Relaxed structures: P6/mmm LaGa2(10-11) on R-3m AgScO2(0001)

3 cells of LaGa2(10-11) on 8 of AgScO2(0001), with [1-10-1] along [1-540]; the film is strained by −0.4% and −4.4% in the plane and +1.8% along its normal. The learned potential PET-MAD placed the film on the substrate, for up to three pairs of terminations. DFT then relaxed up to 6 Å on each side of the interface, with the rest of the substrate held and the rest of the film rigid, and the same atoms of each slab alone.

The interface (24 Ag, 30 Ga, 15 La, 48 O and 24 Sc atoms), relaxed in r2SCAN+rVV10:
141
Lattice="-7.9985 2.7708 0 -1.5997 -8.3122 0 0 0 44.8" pbc="T T F"
Ag -1.501 -6.401 6.8
Ag -3.1 -3.63 6.8
Ag -4.7 -0.859 6.8
Ag -6.3 1.911 6.8
O -9.584 -5.528 8.194
O -3.185 -5.528 8.194
O -4.785 -2.757 8.194
O -6.385 0.014 8.194
O -6.412 -5.542 8.274
O -8.012 -2.772 8.274
O -1.613 -2.772 8.274
O -3.213 -0.001 8.274
Sc -3.218 -7.393 9.206
Sc -4.818 -4.622 9.206
Sc -6.418 -1.852 9.206
Sc -8.017 0.919 9.206
Sc -7.981 -4.601 9.33
Sc -1.582 -4.601 9.33
Sc -3.182 -1.83 9.33
Sc -4.781 0.941 9.33
O -1.627 -6.477 10.295
O -4.775 -6.447 10.285
O -6.375 -3.676 10.285
O -3.227 -3.706 10.295
O -7.975 -0.906 10.285
O -4.827 -0.935 10.295
O -1.576 -0.906 10.285
O -6.426 1.836 10.295
Ag -4.799 -6.465 12.347
Ag -1.6 -6.465 12.347
Ag -6.399 -3.694 12.347
Ag -3.199 -3.694 12.347
Ag -7.998 -0.924 12.347
Ag -4.799 -0.924 12.347
Ag -1.6 -0.924 12.347
Ag -6.399 1.847 12.347
O -4.799 -6.465 14.414
O -1.6 -6.465 14.414
O -6.399 -3.694 14.414
O -3.199 -3.694 14.414
O -7.998 -0.924 14.414
O -4.799 -0.924 14.414
O -1.6 -0.924 14.414
O -6.399 1.847 14.414
Sc -6.399 -5.542 15.443
Sc -3.199 -5.542 15.443
Sc -7.998 -2.771 15.443
Sc -4.799 -2.771 15.443
Sc -1.6 -2.771 15.443
Sc -6.399 0 15.443
Sc -3.199 0 15.443
Sc 0 0 15.443
O -3.199 -7.389 16.471
O -7.998 -4.618 16.471
O -4.799 -4.618 16.471
O -1.6 -4.618 16.471
O -6.399 -1.847 16.471
O -3.199 -1.847 16.471
O -7.998 0.924 16.471
O -4.799 0.924 16.471
Ag -3.199 -7.389 18.538
Ag -7.998 -4.618 18.538
Ag -4.799 -4.618 18.538
Ag -1.6 -4.618 18.538
Ag -6.399 -1.847 18.538
Ag -3.199 -1.847 18.538
Ag -7.999 0.924 18.538
Ag -4.799 0.924 18.538
O -3.119 -7.385 20.625
O -1.62 -4.667 20.615
O -4.792 -4.583 20.592
O -6.372 -1.857 20.588
O -3.195 -1.845 20.619
O -4.853 0.942 20.612
O -7.957 0.996 20.625
O -8.008 -4.623 20.663
Sc -4.788 -6.488 21.484
Sc -8.017 -0.897 21.48
Sc -6.386 -3.688 21.599
Sc -3.191 -3.665 21.614
Sc -4.771 -0.924 21.598
Sc -1.583 -6.492 21.696
Sc -6.414 1.877 21.702
Sc -1.569 -0.903 21.753
O -1.571 -2.802 22.559
O -3.217 0.044 22.558
O -6.253 -5.518 22.731
O -3.277 -5.49 22.71
O -7.907 -2.656 22.724
O -6.395 -0.09 22.701
O -9.56 -5.516 22.81
O -4.911 -2.81 22.806
Ag -1.745 -5.369 24.419
Ag -5.548 1.152 24.431
La -4.777 -4.985 24.615
La -6.644 -1.695 24.568
Ag -1.656 -2.61 24.754
Ag -3.09 -0.135 24.752
La -9.506 -5.47 25.743
Ga -3.224 -1.869 26.656
Ga -1.048 -5.308 26.77
Ga -5.145 1.729 26.78
Ga -6.676 -3.861 26.864
Ga -0.664 -2.836 27.076
Ga -2.804 0.828 27.082
Ga -4.814 -2.781 28.451
Ga -2.615 -6.434 28.56
Ga -6.891 0.959 28.577
La -5.758 -5.759 29.396
La -7.869 -2.106 29.405
La -2.033 -1.174 29.431
Ga -9.05 -5.219 29.845
Ga -3.166 -4.276 29.817
Ga -5.283 -0.598 29.811
Ga -7.617 -4.395 31.689
Ga -1.752 -3.472 31.689
Ga -3.885 0.223 31.689
La -2.757 -6.516 32.174
La -4.89 -2.821 32.174
La -7.023 0.873 32.174
Ga -5.895 -5.864 32.659
Ga -8.028 -2.17 32.659
Ga -2.162 -1.246 32.659
Ga -4.483 -5.051 34.538
Ga -6.615 -1.357 34.538
Ga -0.75 -0.433 34.538
La -7.674 -4.432 34.933
La -1.808 -3.508 34.933
La -3.941 0.186 34.933
Ga -2.881 -6.59 35.68
Ga -5.014 -2.895 35.68
Ga -7.147 0.799 35.68
Ga -1.24 -5.646 37.345
Ga -3.373 -1.952 37.345
Ga -5.506 1.742 37.345
La -4.414 -5.014 37.952
La -6.547 -1.319 37.952
La -0.682 -0.396 37.952
Ga -7.319 -4.231 38.172
Ga -1.453 -3.308 38.172
Ga -3.586 0.387 38.172

The strained slab of P6/mmm LaGa2(10-11) alone (30 Ga and 15 La atoms), relaxed in r2SCAN+rVV10:
45
Lattice="-7.9985 2.7708 0 -1.5997 -8.3122 0 0 0 25.6" pbc="T T F"
Ga -5.965 -5.895 6.79
Ga -8.098 -2.2 6.79
Ga -2.233 -1.277 6.79
La -8.887 -5.119 6.974
La -3.021 -4.195 6.974
La -5.154 -0.501 6.974
Ga -4.029 -7.24 7.579
Ga -6.162 -3.546 7.579
Ga -8.295 0.149 7.579
Ga -2.539 -6.38 9.387
Ga -4.672 -2.686 9.387
Ga -6.805 1.009 9.387
La -5.684 -5.732 9.962
La -7.817 -2.038 9.962
La -1.951 -1.114 9.962
Ga -8.871 -5.11 10.435
Ga -3.006 -4.186 10.435
Ga -5.139 -0.492 10.435
Ga -7.512 -4.324 12.319
Ga -1.646 -3.401 12.319
Ga -3.779 0.294 12.319
La -2.651 -6.444 12.804
La -4.784 -2.75 12.804
La -6.917 0.944 12.804
Ga -5.789 -5.793 13.289
Ga -7.922 -2.099 13.289
Ga -2.057 -1.175 13.289
Ga -4.377 -4.98 15.168
Ga -6.51 -1.286 15.168
Ga -0.645 -0.362 15.168
La -7.568 -4.361 15.563
La -1.703 -3.437 15.563
La -3.836 0.257 15.563
Ga -2.776 -6.518 16.31
Ga -4.909 -2.824 16.31
Ga -7.042 0.87 16.31
Ga -1.135 -5.575 17.976
Ga -3.268 -1.881 17.976
Ga -5.401 1.814 17.976
La -4.309 -4.943 18.582
La -6.442 -1.248 18.582
La -0.576 -0.325 18.582
Ga -7.213 -4.16 18.803
Ga -1.348 -3.237 18.803
Ga -3.481 0.458 18.803
